Relaxed structures: Pm-3m LaSn3(100) on P63mc CdSe(10-10)

4 cells of LaSn3(100) on 3 of CdSe(10-10), with [011] along [0001]; the film is strained by +4.2% and −4.0% in the plane and −0.2% along its normal. The learned potential PET-MAD placed the film on the substrate, for up to three pairs of terminations. DFT then relaxed up to 6 Å on each side of the interface, with the rest of the substrate held and the rest of the film rigid, and the same atoms of each slab alone.

The interface (36 Cd, 12 La, 36 Se and 36 Sn atoms), relaxed in r2SCAN+rVV10:
120
Lattice="0 7.0487 0 -12.9854 0 0 0 0 48" pbc="T T F"
Se -10.822 4.154 6.676
Se -6.494 4.154 6.676
Se -2.165 4.154 6.676
Cd -10.818 6.536 7.513
Cd -6.49 6.536 7.513
Cd -2.161 6.536 7.513
Cd -8.657 3.524 8.024
Cd -4.328 3.524 8.024
Cd 0 3.524 8.024
Se -8.656 0.805 8.144
Se -4.327 0.805 8.144
Se 0.001 0.805 8.144
Se -8.658 4.354 10.578
Se -4.329 4.354 10.578
Se -0.001 4.354 10.578
Cd -8.656 7.003 10.663
Cd -4.328 7.003 10.663
Cd 0.001 7.003 10.663
Se -10.821 0.87 11.856
Se -6.493 0.87 11.856
Se -2.164 0.87 11.856
Cd -10.821 3.523 11.856
Cd -6.493 3.523 11.856
Cd -2.164 3.523 11.856
Se -10.821 4.394 14.355
Se -6.493 4.394 14.355
Se -2.164 4.394 14.355
Cd -10.821 7.047 14.355
Cd -6.493 7.047 14.355
Cd -2.164 7.047 14.355
Se -8.657 0.87 15.604
Se -4.329 0.87 15.604
Se 0 0.87 15.604
Cd -8.657 3.523 15.604
Cd -4.329 3.523 15.604
Cd 0 3.523 15.604
Se -8.657 4.394 18.103
Se -4.329 4.394 18.103
Se 0 4.394 18.103
Cd -8.657 7.047 18.103
Cd -4.329 7.047 18.103
Cd 0 7.047 18.103
Se -10.821 0.87 19.353
Se -6.493 0.87 19.353
Se -2.164 0.87 19.353
Cd -10.821 3.523 19.353
Cd -6.493 3.523 19.353
Cd -2.164 3.523 19.353
Se -10.821 4.394 21.852
Se -6.493 4.394 21.852
Se -2.164 4.394 21.852
Cd -10.821 7.047 21.852
Cd -6.493 7.047 21.852
Cd -2.164 7.047 21.852
Cd 0 3.424 22.999
Se 0 0.779 23.099
Se -8.669 0.931 23.062
Se -4.316 0.932 23.061
Cd -8.663 3.589 23.151
Cd -4.323 3.59 23.151
Se -0.002 4.058 25.533
Cd -0.004 6.683 25.473
Cd -8.709 0.124 25.557
Cd -4.282 0.127 25.554
Se -8.773 4.502 25.647
Se -4.216 4.505 25.646
Se -6.495 1.135 26.628
Cd -6.493 3.893 26.898
Se -10.973 0.566 26.95
Se -2.021 0.567 26.95
Cd -10.872 3.474 27.085
Cd -2.119 3.477 27.085
La -0.009 1.731 29.226
Sn -0.011 5.219 29.341
La -9.776 5.839 29.276
La -3.232 5.837 29.271
Sn -6.504 5.308 29.448
La -6.503 1.748 29.52
Sn -9.73 2.238 29.597
Sn -3.275 2.237 29.594
Sn -11.39 3.8 31.64
Sn -1.617 3.8 31.639
Sn -11.395 0.222 31.739
Sn -1.613 0.223 31.736
Sn -8.1 3.848 31.667
Sn -4.906 3.849 31.666
Sn -8.165 0.215 31.838
Sn -4.841 0.215 31.837
Sn -9.749 2.018 34.162
La -6.502 2.018 34.162
Sn -3.256 2.018 34.162
La -0.01 2.018 34.162
La -9.749 5.542 34.162
Sn -6.502 5.542 34.162
La -3.256 5.542 34.162
Sn -0.01 5.542 34.162
Sn -11.372 0.255 36.548
Sn -8.126 0.255 36.548
Sn -4.879 0.255 36.548
Sn -1.633 0.255 36.548
Sn -11.372 3.78 36.548
Sn -8.126 3.78 36.548
Sn -4.879 3.78 36.548
Sn -1.633 3.78 36.548
La -6.504 2.022 38.79
La -0.011 2.022 38.79
La -9.751 5.546 38.79
La -3.258 5.546 38.79
Sn -9.749 2.025 39.322
Sn -3.257 2.025 39.322
Sn -6.503 5.55 39.322
Sn -0.01 5.55 39.322
Sn -11.374 0.251 41.44
Sn -8.123 0.273 41.44
Sn -4.881 0.251 41.44
Sn -1.631 0.273 41.44
Sn -11.37 3.797 41.44
Sn -8.128 3.775 41.44
Sn -4.877 3.797 41.44
Sn -1.635 3.775 41.44

The strained slab of Pm-3m LaSn3(100) alone (12 La and 36 Sn atoms), relaxed in r2SCAN+rVV10:
48
Lattice="0 7.0487 0 -12.9854 0 0 0 0 25.6" pbc="T T F"
Sn -9.749 2.005 6.682
Sn -3.256 2.003 6.679
Sn -6.503 5.531 6.678
Sn -0.011 5.524 6.68
La -6.504 2.006 6.818
La -0.011 1.996 6.819
La -9.75 5.531 6.82
La -3.258 5.529 6.819
Sn -11.368 0.244 9.034
Sn -8.121 0.238 9.03
Sn -4.874 0.249 9.03
Sn -1.629 0.235 9.033
Sn -11.38 3.772 9.03
Sn -8.134 3.759 9.033
Sn -4.888 3.777 9.033
Sn -1.642 3.755 9.03
Sn -9.749 2.004 11.458
La -6.503 2.004 11.458
Sn -3.256 2.004 11.458
La -0.01 2.004 11.458
La -9.749 5.528 11.458
Sn -6.503 5.528 11.458
La -3.256 5.528 11.458
Sn -0.01 5.528 11.458
Sn -11.372 0.241 13.844
Sn -8.126 0.241 13.844
Sn -4.88 0.241 13.844
Sn -1.633 0.241 13.844
Sn -11.372 3.766 13.844
Sn -8.126 3.766 13.844
Sn -4.88 3.766 13.844
Sn -1.633 3.766 13.844
La -6.505 2.008 16.086
La -0.012 2.008 16.086
La -9.751 5.532 16.086
La -3.258 5.532 16.086
Sn -9.75 2.011 16.618
Sn -3.257 2.011 16.618
Sn -6.504 5.536 16.618
Sn -0.011 5.536 16.618
Sn -11.375 0.237 18.735
Sn -4.882 0.237 18.735
Sn -8.124 0.259 18.736
Sn -1.631 0.259 18.736
Sn -11.37 3.783 18.736
Sn -8.128 3.761 18.735
Sn -4.877 3.783 18.736
Sn -1.635 3.761 18.735

The interface (36 Cd, 12 La, 36 Se and 36 Sn atoms), relaxed in r2SCAN+rVV10:
120
Lattice="0 7.0487 0 -12.9854 0 0 0 0 48" pbc="T T F"
Se -10.822 4.154 6.711
Se -6.494 4.154 6.711
Se -2.165 4.154 6.711
Cd -10.818 6.536 7.548
Cd -6.49 6.536 7.548
Cd -2.161 6.536 7.548
Cd -8.657 3.524 8.06
Cd -4.328 3.524 8.06
Cd 0 3.524 8.06
Se -8.656 0.805 8.179
Se -4.327 0.805 8.179
Se 0.001 0.805 8.179
Se -8.658 4.354 10.614
Se -4.329 4.354 10.614
Se -0.001 4.354 10.614
Cd -8.656 7.003 10.699
Cd -4.328 7.003 10.699
Cd 0.001 7.003 10.699
Se -10.821 0.87 11.891
Se -6.493 0.87 11.891
Se -2.164 0.87 11.891
Cd -10.821 3.523 11.891
Cd -6.493 3.523 11.891
Cd -2.164 3.523 11.891
Se -10.821 4.394 14.39
Se -6.493 4.394 14.39
Se -2.164 4.394 14.39
Cd -10.821 7.047 14.39
Cd -6.493 7.047 14.39
Cd -2.164 7.047 14.39
Se -8.657 0.87 15.64
Se -4.329 0.87 15.64
Se 0 0.87 15.64
Cd -8.657 3.523 15.64
Cd -4.329 3.523 15.64
Cd 0 3.523 15.64
Se -8.657 4.394 18.139
Se -4.329 4.394 18.139
Se 0 4.394 18.139
Cd -8.657 7.047 18.139
Cd -4.329 7.047 18.139
Cd 0 7.047 18.139
Se -10.821 0.87 19.389
Se -6.493 0.87 19.389
Se -2.164 0.87 19.389
Cd -10.821 3.523 19.389
Cd -6.493 3.523 19.389
Cd -2.164 3.523 19.389
Se -10.821 4.394 21.887
Se -6.493 4.394 21.887
Se -2.164 4.394 21.887
Cd -10.821 7.047 21.887
Cd -6.493 7.047 21.887
Cd -2.164 7.047 21.887
Se -8.657 0.881 23.088
Cd -8.657 3.522 23.102
Cd -4.328 3.507 23.119
Cd 0 3.506 23.119
Se -4.327 0.856 23.167
Se -0.002 0.853 23.173
Cd -8.655 6.999 25.545
Se -8.658 4.377 25.571
Se -4.309 4.373 25.612
Se -0.015 4.37 25.614
Cd -4.275 7.01 25.667
Cd -0.05 7.007 25.675
Se -10.787 0.897 26.821
Se -6.521 0.9 26.815
Cd -6.493 3.624 26.945
Se -2.168 0.894 27.038
Cd -10.819 3.621 26.954
Cd -2.162 3.656 27.059
Sn -10.194 0.425 29.432
Sn -7.08 0.43 29.431
Sn -0.472 4.153 29.549
Sn -3.81 1.004 29.609
Sn -0.468 1.007 29.617
Sn -3.816 4.15 29.555
Sn -10.252 4.374 29.606
Sn -7.018 4.375 29.604
Sn -2.142 6.046 31.662
La -8.635 2.468 31.946
Sn -11.876 2.619 31.976
Sn -5.396 2.618 31.987
La -11.889 6.084 32.034
La -5.383 6.084 32.03
La -2.144 2.546 32.157
Sn -8.635 5.986 32.202
Sn -10.258 0.79 34.392
Sn -7.012 0.79 34.392
Sn -3.766 0.79 34.392
Sn -0.519 0.79 34.392
Sn -10.258 4.314 34.392
Sn -7.012 4.314 34.392
Sn -3.766 4.314 34.392
Sn -0.519 4.314 34.392
Sn -11.882 2.552 36.779
La -8.635 2.552 36.779
Sn -5.389 2.552 36.779
La -2.143 2.552 36.779
La -11.882 6.077 36.779
Sn -8.635 6.077 36.779
La -5.389 6.077 36.779
Sn -2.143 6.077 36.779
Sn -10.263 0.796 39.108
Sn -7.013 0.791 39.108
Sn -3.771 0.796 39.108
Sn -0.521 0.791 39.108
Sn -10.26 4.316 39.108
Sn -7.017 4.321 39.108
Sn -3.767 4.316 39.108
Sn -0.524 4.321 39.108
Sn -11.888 2.555 41.349
Sn -5.396 2.555 41.349
Sn -8.642 6.079 41.349
Sn -2.149 6.079 41.349
La -8.643 2.557 41.363
La -2.15 2.557 41.363
La -11.889 6.081 41.363
La -5.396 6.081 41.363

The strained slab of Pm-3m LaSn3(100) alone (12 La and 36 Sn atoms), relaxed in r2SCAN+rVV10:
48
Lattice="0 7.0487 0 -12.9854 0 0 0 0 25.6" pbc="T T F"
Sn -10.206 0.604 6.814
Sn -7.058 0.604 6.815
Sn -3.713 0.604 6.814
Sn -0.565 0.604 6.814
Sn -7.058 4.55 6.814
Sn -0.565 4.55 6.814
Sn -10.207 4.55 6.811
Sn -3.713 4.551 6.811
Sn -11.876 2.574 8.974
Sn -5.384 2.574 8.978
Sn -8.632 6.1 9.084
Sn -2.139 6.1 9.085
La -8.631 2.575 9.401
La -2.137 2.575 9.4
La -11.878 6.098 9.523
La -5.385 6.098 9.523
Sn -10.254 0.811 11.758
Sn -7.008 0.811 11.758
Sn -3.762 0.811 11.758
Sn -0.515 0.811 11.758
Sn -10.254 4.335 11.758
Sn -7.008 4.335 11.758
Sn -3.762 4.335 11.758
Sn -0.515 4.335 11.758
Sn -11.877 2.573 14.144
La -8.631 2.573 14.144
Sn -5.385 2.573 14.144
La -2.139 2.573 14.144
La -11.877 6.098 14.144
Sn -8.631 6.098 14.144
La -5.385 6.098 14.144
Sn -2.139 6.098 14.144
Sn -10.259 0.817 16.473
Sn -7.009 0.812 16.474
Sn -3.767 0.817 16.473
Sn -0.517 0.812 16.474
Sn -10.256 4.337 16.474
Sn -7.013 4.342 16.473
Sn -3.763 4.337 16.474
Sn -0.52 4.342 16.473
Sn -11.884 2.575 18.714
La -8.639 2.577 18.729
Sn -5.391 2.575 18.714
La -2.146 2.577 18.729
La -11.885 6.102 18.729
Sn -8.638 6.1 18.714
La -5.392 6.102 18.729
Sn -2.145 6.1 18.714
